Relaxed structures from a DFT study of Zn on Ru's site at the basal ⟨a⟩ edge dislocation in Ru (P63/mmc)

They can include metastable forms and reference structures, such as a clean host or a free molecule. Learned potentials proposed many of the starting structures, and made any amorphous part.

The defect in the dipole's cell (Ru743Zn), relaxed in PBEsol with the first 500 atoms held:
744
Lattice="41.8698 0 0 0.0729 25.5336 2.3305 0 0 9.3219" pbc="T T T"
Ru 9.901 5.577 0.554
Ru 4.471 1.298 0.74
Ru 15.733 1.311 0.733
Ru 7.262 1.406 0.698
Ru 10.095 1.443 0.69
Ru 12.938 1.419 0.696
Ru 4.173 5.471 0.749
Ru 16.022 5.474 0.738
Ru 7.103 5.578 0.681
Ru 13.245 5.621 0.669
Ru 26.88 0.746 0.822
Ru 29.653 0.678 0.839
Ru 32.44 0.684 0.839
Ru 35.215 0.752 0.82
Ru 24.102 0.865 0.804
Ru 37.989 0.869 0.803
Ru 21.319 1.009 0.784
Ru 40.768 1.008 0.784
Ru 1.676 1.15 0.764
Ru 18.534 1.159 0.763
Ru 29.698 4.915 0.788
Ru 32.416 4.92 0.789
Ru 26.981 4.971 0.786
Ru 35.134 4.976 0.785
Ru 24.264 5.072 0.781
Ru 37.849 5.077 0.781
Ru 21.541 5.201 0.775
Ru 40.57 5.202 0.775
Ru 1.43 5.335 0.768
Ru 18.815 5.339 0.767
Ru 8.628 3.496 1.405
Ru 11.547 3.532 1.365
Ru 0.19 3.17 1.537
Ru 20.036 3.173 1.536
Ru 2.963 3.311 1.514
Ru 17.249 3.324 1.504
Ru 5.788 3.47 1.456
Ru 14.428 3.473 1.461
Ru 36.436 7.144 1.549
Ru 38.963 11.541 1.546
Ru 28.304 2.821 1.577
Ru 31.051 2.791 1.58
Ru 33.801 2.825 1.576
Ru 25.554 2.906 1.566
Ru 36.548 2.911 1.566
Ru 22.799 3.031 1.552
Ru 39.3 3.033 1.553
Ru 39.115 7.257 1.551
Ru 20.35 7.39 1.56
Ru 41.782 7.389 1.557
Ru 2.553 7.53 1.575
Ru 17.712 7.539 1.58
Ru 5.15 7.698 1.622
Ru 15.136 7.723 1.636
Ru 41.578 11.687 1.561
Ru 2.316 11.837 1.58
Ru 17.971 11.848 1.583
Ru 4.92 11.984 1.602
Ru 15.368 11.998 1.605
Ru 7.533 12.089 1.621
Ru 10.146 12.115 1.636
Ru 12.755 12.094 1.623
Ru 41.43 16 1.55
Ru 2.19 16.139 1.56
Ru 4.835 16.262 1.568
Ru 7.493 16.35 1.574
Ru 15.468 16.273 1.569
Ru 10.153 16.38 1.577
Ru 12.812 16.356 1.575
Ru 7.663 7.888 1.708
Ru 12.62 7.874 1.74
Ru 10.159 7.818 1.769
Ru 11.422 5.6 2.842
Ru 8.68 5.588 2.918
Ru 8.665 1.425 3.028
Ru 11.523 1.447 3.008
Ru 14.332 1.374 3.049
Ru 5.598 5.536 3.048
Ru 25.491 0.802 3.143
Ru 36.601 0.806 3.144
Ru 22.711 0.936 3.125
Ru 39.378 0.937 3.123
Ru 0.287 1.079 3.105
Ru 19.927 1.083 3.104
Ru 3.072 1.224 3.084
Ru 17.135 1.235 3.081
Ru 5.876 1.366 3.051
Ru 31.057 4.91 3.119
Ru 33.775 4.941 3.117
Ru 25.622 5.018 3.114
Ru 36.492 5.023 3.114
Ru 22.904 5.135 3.109
Ru 39.209 5.138 3.109
Ru 0.062 5.268 3.103
Ru 20.179 5.269 3.102
Ru 2.804 5.402 3.094
Ru 17.424 5.408 3.087
Ru 14.637 5.551 3.055
Ru 39.031 9.393 3.096
Ru 41.662 9.532 3.106
Ru 2.405 9.682 3.123
Ru 17.877 9.694 3.126
Ru 41.514 13.845 3.095
Ru 2.259 13.991 3.11
Ru 4.883 14.128 3.126
Ru 15.413 14.139 3.127
Ru 7.516 14.218 3.138
Ru 12.781 14.225 3.141
Ru 10.149 14.255 3.145
Ru 41.309 18.143 3.099
Ru 2.106 18.274 3.105
Ru 18.208 18.285 3.106
Ru 4.784 18.389 3.108
Ru 15.529 18.399 3.109
Ru 7.47 18.469 3.11
Ru 10.157 18.503 3.111
Ru 12.845 18.476 3.11
Ru 38.25 22.219 3.148
Ru 41.029 22.362 3.119
Ru 1.918 22.499 3.104
Ru 18.419 22.509 3.104
Ru 4.67 22.621 3.091
Ru 15.664 22.633 3.09
Ru 7.418 22.709 3.08
Ru 10.166 22.745 3.076
Ru 12.916 22.717 3.08
Ru 28.269 0.706 3.165
Ru 31.045 0.668 3.172
Ru 33.83 0.711 3.159
Ru 4.992 9.849 3.151
Ru 15.295 9.866 3.158
Ru 7.577 9.971 3.202
Ru 10.145 9.992 3.228
Ru 12.716 9.982 3.209
Ru 10.095 3.496 3.707
Ru 12.965 3.523 3.729
Ru 4.374 3.387 3.818
Ru 15.847 3.402 3.819
Ru 7.219 3.535 3.766
Ru 6.004 24.78 3.836
Ru 14.339 24.794 3.835
Ru 8.776 24.852 3.818
Ru 11.563 24.857 3.816
Ru 29.679 2.797 3.911
Ru 32.426 2.8 3.909
Ru 26.929 2.857 3.902
Ru 35.174 2.863 3.902
Ru 24.178 2.965 3.89
Ru 37.924 2.969 3.89
Ru 21.42 3.101 3.875
Ru 40.679 3.101 3.876
Ru 1.574 3.241 3.858
Ru 18.645 3.248 3.851
Ru 35.094 7.098 3.878
Ru 37.776 7.198 3.88
Ru 21.679 7.32 3.885
Ru 40.451 7.322 3.884
Ru 1.236 7.458 3.894
Ru 19.028 7.463 3.896
Ru 3.858 7.61 3.922
Ru 16.419 7.627 3.931
Ru 40.271 11.614 3.884
Ru 1.012 11.762 3.901
Ru 3.618 11.914 3.922
Ru 16.671 11.926 3.925
Ru 6.225 12.043 3.942
Ru 14.065 12.057 3.946
Ru 40.121 15.926 3.873
Ru 0.873 16.07 3.886
Ru 3.511 16.205 3.895
Ru 16.792 16.215 3.895
Ru 6.163 16.311 3.901
Ru 14.141 16.321 3.902
Ru 8.823 16.374 3.906
Ru 11.482 16.376 3.906
Ru 39.795 20.197 3.889
Ru 0.649 20.329 3.881
Ru 3.369 20.455 3.876
Ru 16.955 20.466 3.876
Ru 6.086 20.557 3.871
Ru 8.803 20.618 3.868
Ru 11.521 20.618 3.868
Ru 14.239 20.567 3.871
Ru 36.747 24.236 3.919
Ru 39.541 24.381 3.892
Ru 0.451 24.524 3.873
Ru 19.899 24.53 3.872
Ru 3.228 24.663 3.855
Ru 17.116 24.674 3.852
Ru 6.408 7.809 3.983
Ru 13.884 7.835 4.021
Ru 8.841 12.116 3.961
Ru 11.449 12.112 3.962
Ru 8.9 7.882 4.086
Ru 11.399 7.853 4.086
Ru 10.269 5.571 5.209
Ru 13.051 5.58 5.301
Ru 21.319 1.009 5.445
Ru 40.768 1.008 5.445
Ru 1.677 1.151 5.426
Ru 18.533 1.158 5.423
Ru 4.471 1.296 5.399
Ru 15.732 1.314 5.398
Ru 7.263 1.408 5.362
Ru 10.099 1.441 5.35
Ru 12.938 1.415 5.354
Ru 29.699 4.918 5.45
Ru 32.417 4.917 5.449
Ru 26.981 4.971 5.446
Ru 35.133 4.976 5.447
Ru 24.264 5.072 5.442
Ru 37.85 5.078 5.442
Ru 21.542 5.2 5.436
Ru 40.57 5.203 5.437
Ru 1.424 5.335 5.429
Ru 18.805 5.34 5.428
Ru 4.2 5.466 5.408
Ru 16.055 5.485 5.403
Ru 6.974 5.611 5.356
Ru 37.711 9.328 5.423
Ru 40.349 9.462 5.431
Ru 1.101 9.605 5.444
Ru 19.177 9.613 5.447
Ru 40.21 13.77 5.416
Ru 0.951 13.918 5.433
Ru 3.57 14.062 5.449
Ru 39.986 18.074 5.423
Ru 0.77 18.21 5.434
Ru 3.444 18.335 5.437
Ru 16.87 18.346 5.438
Ru 6.126 18.435 5.439
Ru 14.188 18.442 5.44
Ru 8.813 18.493 5.441
Ru 11.502 18.498 5.441
Ru 0.54 22.431 5.442
Ru 19.799 22.439 5.442
Ru 3.295 22.563 5.428
Ru 17.041 22.574 5.428
Ru 6.044 22.671 5.416
Ru 8.793 22.734 5.408
Ru 11.54 22.739 5.406
Ru 14.29 22.681 5.415
Ru 26.879 0.745 5.482
Ru 29.655 0.68 5.501
Ru 32.442 0.682 5.499
Ru 35.215 0.753 5.481
Ru 24.102 0.865 5.465
Ru 37.99 0.869 5.463
Ru 3.703 9.761 5.466
Ru 16.585 9.782 5.469
Ru 6.28 9.925 5.505
Ru 14.003 9.938 5.516
Ru 16.725 14.076 5.45
Ru 6.198 14.183 5.463
Ru 8.833 14.246 5.474
Ru 14.098 14.19 5.466
Ru 11.465 14.251 5.474
Ru 39.644 22.291 5.46
Ru 8.864 9.995 5.552
Ru 11.425 9.997 5.553
Ru 8.654 3.524 6.037
Ru 5.778 3.46 6.131
Ru 11.563 3.492 6.06
Ru 14.411 3.491 6.104
Ru 10.173 24.868 6.145
Ru 28.303 2.821 6.237
Ru 31.052 2.791 6.241
Ru 33.8 2.825 6.238
Ru 25.555 2.905 6.227
Ru 36.549 2.911 6.227
Ru 22.8 3.03 6.213
Ru 39.301 3.033 6.214
Ru 0.189 3.17 6.199
Ru 20.034 3.174 6.195
Ru 2.968 3.313 6.171
Ru 17.253 3.323 6.17
Ru 36.436 7.144 6.209
Ru 39.115 7.258 6.212
Ru 20.35 7.39 6.219
Ru 41.782 7.389 6.219
Ru 2.556 7.528 6.234
Ru 17.717 7.541 6.242
Ru 38.963 11.541 6.207
Ru 41.578 11.687 6.222
Ru 2.316 11.837 6.241
Ru 17.971 11.849 6.244
Ru 41.43 15.999 6.211
Ru 2.19 16.139 6.221
Ru 4.835 16.262 6.229
Ru 7.493 16.349 6.235
Ru 15.468 16.273 6.23
Ru 10.152 16.38 6.238
Ru 12.812 16.356 6.235
Ru 38.414 20.13 6.224
Ru 41.158 20.264 6.215
Ru 2.01 20.394 6.209
Ru 18.316 20.404 6.209
Ru 4.727 20.509 6.204
Ru 15.597 20.52 6.204
Ru 7.445 20.594 6.2
Ru 10.162 20.626 6.198
Ru 12.879 20.6 6.2
Ru 38.146 24.308 6.234
Ru 21.291 24.456 6.213
Ru 40.931 24.453 6.213
Ru 1.84 24.595 6.194
Ru 18.507 24.604 6.193
Ru 4.617 24.726 6.174
Ru 15.727 24.736 6.174
Ru 7.388 24.823 6.159
Ru 12.949 24.831 6.153
Ru 5.148 7.696 6.282
Ru 15.139 7.734 6.302
Ru 4.92 11.984 6.263
Ru 15.369 11.998 6.266
Ru 7.533 12.088 6.28
Ru 10.145 12.115 6.297
Ru 12.755 12.094 6.286
Ru 35.341 24.166 6.268
Ru 10.139 7.82 6.431
Ru 7.669 7.877 6.381
Ru 12.633 7.89 6.387
Ru 8.727 5.606 7.514
Ru 11.46 5.591 7.553
Ru 3.073 1.223 7.745
Ru 17.135 1.237 7.741
Ru 5.872 1.363 7.715
Ru 8.673 1.441 7.674
Ru 11.529 1.432 7.689
Ru 14.325 1.382 7.705
Ru 5.578 5.539 7.727
Ru 14.614 5.551 7.693
Ru 7.418 22.709 7.742
Ru 10.167 22.744 7.737
Ru 12.915 22.716 7.74
Ru 28.265 0.705 7.822
Ru 31.051 0.667 7.833
Ru 33.826 0.711 7.824
Ru 25.493 0.8 7.807
Ru 36.601 0.808 7.803
Ru 22.712 0.935 7.785
Ru 39.378 0.937 7.785
Ru 0.286 1.079 7.766
Ru 19.926 1.083 7.765
Ru 31.057 4.91 7.78
Ru 33.775 4.941 7.779
Ru 25.622 5.018 7.775
Ru 36.492 5.023 7.775
Ru 22.904 5.135 7.77
Ru 39.209 5.138 7.77
Ru 0.06 5.268 7.764
Ru 20.178 5.269 7.763
Ru 2.807 5.401 7.752
Ru 17.427 5.41 7.752
Ru 39.031 9.393 7.757
Ru 41.662 9.532 7.768
Ru 2.405 9.682 7.783
Ru 17.878 9.694 7.788
Ru 4.992 9.846 7.812
Ru 15.296 9.871 7.82
Ru 41.515 13.844 7.756
Ru 2.259 13.991 7.771
Ru 4.883 14.127 7.786
Ru 15.413 14.14 7.789
Ru 7.516 14.219 7.8
Ru 12.781 14.225 7.801
Ru 10.149 14.255 7.806
Ru 41.309 18.143 7.761
Ru 2.105 18.275 7.767
Ru 18.207 18.285 7.767
Ru 4.785 18.389 7.769
Ru 15.53 18.399 7.77
Ru 7.469 18.47 7.771
Ru 10.158 18.503 7.772
Ru 12.845 18.476 7.771
Ru 38.255 22.221 7.804
Ru 41.028 22.362 7.781
Ru 1.919 22.499 7.765
Ru 18.419 22.508 7.765
Ru 4.671 22.622 7.751
Ru 15.664 22.633 7.752
Ru 7.572 9.978 7.861
Ru 10.147 9.992 7.889
Ru 12.711 9.979 7.872
Ru 7.233 3.523 8.403
Ru 10.09 3.501 8.373
Ru 12.978 3.547 8.415
Ru 21.419 3.101 8.536
Ru 40.678 3.101 8.538
Ru 1.576 3.241 8.517
Ru 18.647 3.249 8.515
Ru 4.365 3.387 8.488
Ru 15.836 3.402 8.469
Ru 35.094 7.1 8.539
Ru 37.776 7.197 8.541
Ru 21.679 7.32 8.545
Ru 40.451 7.322 8.545
Ru 40.271 11.614 8.545
Ru 40.12 15.926 8.534
Ru 0.873 16.071 8.547
Ru 39.789 20.197 8.549
Ru 0.649 20.33 8.542
Ru 3.37 20.455 8.537
Ru 16.956 20.466 8.537
Ru 6.086 20.557 8.532
Ru 8.803 20.615 8.529
Ru 11.521 20.622 8.529
Ru 14.238 20.566 8.532
Ru 0.45 24.524 8.534
Ru 19.899 24.531 8.533
Ru 3.229 24.663 8.515
Ru 17.116 24.675 8.513
Ru 6.003 24.781 8.498
Ru 8.778 24.85 8.479
Ru 14.338 24.793 8.495
Ru 11.565 24.858 8.479
Ru 29.678 2.797 8.571
Ru 32.425 2.8 8.572
Ru 26.929 2.857 8.563
Ru 35.175 2.863 8.563
Ru 24.178 2.964 8.551
Ru 37.923 2.969 8.551
Ru 1.237 7.458 8.554
Ru 19.03 7.463 8.559
Ru 3.858 7.607 8.583
Ru 16.42 7.631 8.595
Ru 1.012 11.762 8.562
Ru 3.618 11.912 8.583
Ru 16.671 11.928 8.587
Ru 6.224 12.047 8.604
Ru 8.841 12.112 8.62
Ru 11.449 12.118 8.625
Ru 14.064 12.053 8.607
Ru 3.511 16.204 8.556
Ru 16.792 16.216 8.557
Ru 6.163 16.312 8.562
Ru 14.141 16.32 8.564
Ru 8.823 16.373 8.567
Ru 11.483 16.377 8.567
Ru 36.747 24.234 8.578
Ru 39.541 24.382 8.554
Ru 6.411 7.811 8.66
Ru 13.888 7.837 8.66
Ru 8.905 7.877 8.739
Ru 11.405 7.865 8.753
Ru 37.71 9.328 10.084
Ru 40.349 9.461 10.092
Ru 1.102 9.605 10.105
Ru 19.177 9.613 10.107
Ru 3.701 9.763 10.126
Ru 16.581 9.779 10.133
Ru 40.21 13.77 10.077
Ru 0.951 13.918 10.094
Ru 3.57 14.063 10.11
Ru 16.725 14.075 10.112
Ru 6.198 14.181 10.124
Ru 8.833 14.248 10.134
Ru 11.465 14.249 10.136
Ru 14.098 14.192 10.126
Ru 39.985 18.074 10.086
Ru 0.77 18.21 10.094
Ru 3.444 18.335 10.098
Ru 16.87 18.346 10.099
Ru 6.126 18.434 10.101
Ru 14.188 18.444 10.101
Ru 8.813 18.495 10.102
Ru 11.502 18.497 10.102
Ru 39.642 22.291 10.123
Ru 0.54 22.431 10.102
Ru 19.8 22.439 10.104
Ru 3.295 22.563 10.089
Ru 17.041 22.575 10.089
Ru 6.044 22.671 10.077
Ru 8.793 22.735 10.068
Ru 11.541 22.739 10.069
Ru 14.289 22.68 10.076
Ru 6.283 9.923 10.167
Ru 14.004 9.938 10.177
Ru 8.863 10.001 10.21
Ru 11.424 9.991 10.218
Ru 4.617 24.724 10.837
Ru 15.725 24.739 10.833
Ru 7.392 24.823 10.816
Ru 12.953 24.833 10.817
Ru 10.167 24.869 10.807
Ru 38.411 20.131 10.888
Ru 41.159 20.264 10.876
Ru 2.01 20.394 10.87
Ru 18.316 20.404 10.87
Ru 4.728 20.509 10.865
Ru 15.597 20.52 10.865
Ru 7.445 20.593 10.861
Ru 10.162 20.626 10.859
Ru 12.88 20.6 10.861
Ru 35.346 24.169 10.926
Ru 38.145 24.309 10.896
Ru 21.292 24.456 10.874
Ru 40.932 24.453 10.874
Ru 1.84 24.595 10.855
Ru 18.506 24.604 10.854
Zn 28.514 15.538 1.449
Ru 31.041 15.555 1.423
Ru 31.062 7.029 1.546
Ru 25.69 7.134 1.549
Ru 28.376 7.066 1.546
Ru 33.751 7.065 1.547
Ru 28.438 11.316 1.514
Ru 31.073 11.276 1.51
Ru 33.702 11.317 1.516
Ru 25.803 11.39 1.528
Ru 36.337 11.407 1.53
Ru 23.186 11.534 1.545
Ru 33.625 15.558 1.451
Ru 25.939 15.658 1.495
Ru 36.221 15.688 1.503
Ru 23.366 15.84 1.527
Ru 38.815 15.85 1.534
Ru 20.741 16.003 1.549
Ru 23.013 7.253 1.551
Ru 20.575 11.691 1.562
Ru 18.113 16.149 1.561
Ru 28.569 17.702 2.901
Ru 31.071 17.686 2.896
Ru 33.547 17.661 2.933
Ru 28.459 13.397 3.037
Ru 31.065 13.426 3.016
Ru 33.682 13.448 3.035
Ru 25.854 13.536 3.049
Ru 26.059 17.771 3.009
Ru 36.068 17.836 3.036
Ru 28.34 4.934 3.118
Ru 28.408 9.178 3.083
Ru 31.067 9.161 3.079
Ru 33.727 9.186 3.082
Ru 25.753 9.269 3.087
Ru 36.385 9.272 3.088
Ru 23.108 9.387 3.095
Ru 20.483 9.534 3.108
Ru 36.297 13.55 3.053
Ru 23.25 13.685 3.073
Ru 38.903 13.696 3.077
Ru 20.647 13.848 3.093
Ru 18.035 14.001 3.112
Ru 23.502 17.998 3.079
Ru 38.663 18.003 3.084
Ru 20.871 18.148 3.098
Ru 23.97 22.213 3.148
Ru 21.187 22.364 3.123
Ru 26.825 22.028 3.22
Ru 35.441 22.074 3.189
Ru 32.569 22.01 3.28
Ru 29.68 22.062 3.269
Ru 29.757 11.277 3.845
Ru 32.385 11.293 3.84
Ru 32.351 15.542 3.758
Ru 27.207 15.597 3.808
Ru 29.787 15.552 3.762
Ru 34.934 15.61 3.81
Ru 24.631 15.75 3.846
Ru 29.719 7.034 3.876
Ru 32.406 7.043 3.876
Ru 27.032 7.089 3.877
Ru 24.351 7.192 3.879
Ru 27.119 11.337 3.857
Ru 35.021 11.353 3.853
Ru 24.494 11.463 3.866
Ru 37.65 11.472 3.868
Ru 21.879 11.612 3.883
Ru 19.273 11.769 3.904
Ru 37.514 15.771 3.85
Ru 22.045 15.924 3.871
Ru 19.428 16.078 3.887
Ru 25.165 20.045 3.914
Ru 37.018 20.066 3.91
Ru 22.419 20.199 3.889
Ru 19.678 20.338 3.882
Ru 25.491 24.219 3.92
Ru 22.687 24.38 3.895
Ru 28.255 19.947 4.032
Ru 34.235 19.926 3.966
Ru 28.28 24.122 3.965
Ru 31.129 24.099 3.971
Ru 33.955 24.126 3.956
Ru 30.998 19.964 4.107
Ru 29.815 17.689 5.229
Ru 32.315 17.663 5.21
Ru 27.338 17.711 5.265
Ru 34.808 17.724 5.334
Ru 27.079 9.212 5.416
Ru 29.739 9.158 5.412
Ru 32.398 9.162 5.411
Ru 35.057 9.224 5.415
Ru 24.428 9.321 5.422
Ru 21.794 9.46 5.431
Ru 29.77 13.424 5.351
Ru 32.374 13.423 5.353
Ru 27.154 13.475 5.371
Ru 34.992 13.493 5.375
Ru 24.552 13.61 5.394
Ru 37.601 13.619 5.395
Ru 21.949 13.768 5.414
Ru 19.342 13.926 5.434
Ru 24.804 17.91 5.39
Ru 37.359 17.923 5.395
Ru 22.195 18.074 5.42
Ru 19.543 18.218 5.433
Ru 25.375 22.131 5.5
Ru 36.844 22.145 5.5
Ru 22.575 22.29 5.467
Ru 28.254 22.025 5.594
Ru 31.131 22.041 5.61
Ru 34.002 22.002 5.554
Ru 31.06 15.546 6.082
Ru 28.5 15.555 6.097
Ru 33.637 15.565 6.114
Ru 31.063 7.033 6.207
Ru 25.691 7.138 6.209
Ru 28.375 7.059 6.209
Ru 33.751 7.066 6.208
Ru 23.012 7.253 6.212
Ru 28.439 11.314 6.176
Ru 31.071 11.281 6.171
Ru 33.704 11.318 6.177
Ru 25.807 11.395 6.189
Ru 36.337 11.406 6.191
Ru 23.186 11.536 6.206
Ru 20.575 11.691 6.224
Ru 25.939 15.67 6.161
Ru 36.225 15.685 6.165
Ru 23.347 15.841 6.192
Ru 38.815 15.85 6.194
Ru 20.74 16.004 6.21
Ru 18.112 16.149 6.222
Ru 23.797 20.13 6.231
Ru 21.042 20.269 6.216
Ru 24.085 24.302 6.237
Ru 26.586 19.985 6.265
Ru 35.619 19.997 6.272
Ru 29.699 24.092 6.312
Ru 32.553 24.112 6.291
Ru 26.885 24.164 6.269
Ru 29.786 19.952 6.449
Ru 32.552 19.951 6.405
Ru 31.062 17.706 7.527
Ru 28.59 17.661 7.559
Ru 33.557 17.651 7.611
Ru 28.408 9.188 7.743
Ru 31.068 9.153 7.739
Ru 33.727 9.186 7.744
Ru 25.751 9.26 7.748
Ru 36.385 9.272 7.75
Ru 28.463 13.445 7.694
Ru 31.068 13.423 7.679
Ru 33.683 13.448 7.694
Ru 25.853 13.536 7.711
Ru 36.298 13.55 7.715
Ru 23.251 13.689 7.734
Ru 38.904 13.695 7.737
Ru 26.083 17.814 7.688
Ru 36.07 17.832 7.695
Ru 23.509 17.997 7.736
Ru 38.666 18.001 7.743
Ru 28.34 4.938 7.778
Ru 23.109 9.387 7.757
Ru 20.483 9.535 7.768
Ru 20.647 13.848 7.756
Ru 18.035 14.002 7.773
Ru 20.872 18.148 7.759
Ru 23.973 22.214 7.815
Ru 21.184 22.365 7.783
Ru 32.588 22.043 7.915
Ru 26.795 22.067 7.857
Ru 35.431 22.064 7.862
Ru 29.682 22.001 7.957
Ru 32.348 15.537 8.427
Ru 27.219 15.606 8.448
Ru 29.79 15.56 8.409
Ru 29.719 7.034 8.538
Ru 32.407 7.04 8.537
Ru 27.032 7.088 8.539
Ru 24.35 7.19 8.541
Ru 27.121 11.338 8.507
Ru 29.757 11.28 8.496
Ru 32.386 11.297 8.504
Ru 35.021 11.355 8.514
Ru 24.494 11.464 8.528
Ru 37.65 11.471 8.529
Ru 21.88 11.613 8.545
Ru 34.931 15.612 8.47
Ru 24.646 15.758 8.508
Ru 37.516 15.769 8.513
Ru 22.048 15.925 8.532
Ru 19.431 16.078 8.547
Ru 19.68 20.337 8.543
Ru 19.273 11.769 8.564
Ru 27.983 19.919 8.634
Ru 34.114 19.962 8.638
Ru 25.204 20.064 8.578
Ru 37.045 20.061 8.569
Ru 22.407 20.198 8.551
Ru 28.285 24.117 8.624
Ru 31.124 24.095 8.628
Ru 33.958 24.131 8.621
Ru 25.486 24.229 8.587
Ru 22.685 24.378 8.555
Ru 31.31 19.935 8.772
Ru 29.828 17.83 9.808
Ru 32.299 17.646 9.906
Ru 27.165 13.437 10.033
Ru 29.761 13.377 10.01
Ru 32.368 13.429 10.019
Ru 34.991 13.491 10.036
Ru 27.378 17.716 9.998
Ru 34.8 17.727 9.975
Ru 24.817 17.904 10.033
Ru 27.079 9.214 10.075
Ru 29.737 9.158 10.071
Ru 32.398 9.162 10.072
Ru 35.057 9.223 10.076
Ru 24.427 9.319 10.083
Ru 21.793 9.459 10.092
Ru 24.553 13.605 10.051
Ru 37.599 13.622 10.057
Ru 21.951 13.771 10.077
Ru 19.343 13.926 10.095
Ru 37.359 17.924 10.057
Ru 22.199 18.073 10.083
Ru 19.545 18.218 10.095
Ru 22.573 22.288 10.125
Ru 28.241 21.984 10.229
Ru 33.988 22.014 10.235
Ru 25.386 22.136 10.173
Ru 36.854 22.145 10.154
Ru 31.145 22.04 10.261
Ru 26.587 19.976 10.946
Ru 35.633 19.996 10.914
Ru 23.799 20.124 10.886
Ru 21.042 20.268 10.876
Ru 26.896 24.152 10.938
Ru 24.084 24.299 10.9
Ru 29.692 24.103 10.95
Ru 32.55 24.098 10.966
Ru 32.553 19.936 11.101
Ru 29.801 19.969 11.116
